Relaxed crystal structures

RbMg(CO3)F (P-62m), relaxed in r2SCAN:
{"group": "P-62m", "cell": {"a": 9.017, "c": 3.934}, "sites": [["Rb", "3f", 0.3846, 0, 0], ["Mg", "3g", 0.7211, 0, 0.5], ["C", "1b", 0, 0, 0.5], ["C", "2d", "1/3", "2/3", 0.5], ["O", "3g", 0.1425, 0, 0.5], ["O", "6k", 0.2012, 0.6849, 0.5], ["F", "3f", 0.7233, 0, 0]]}
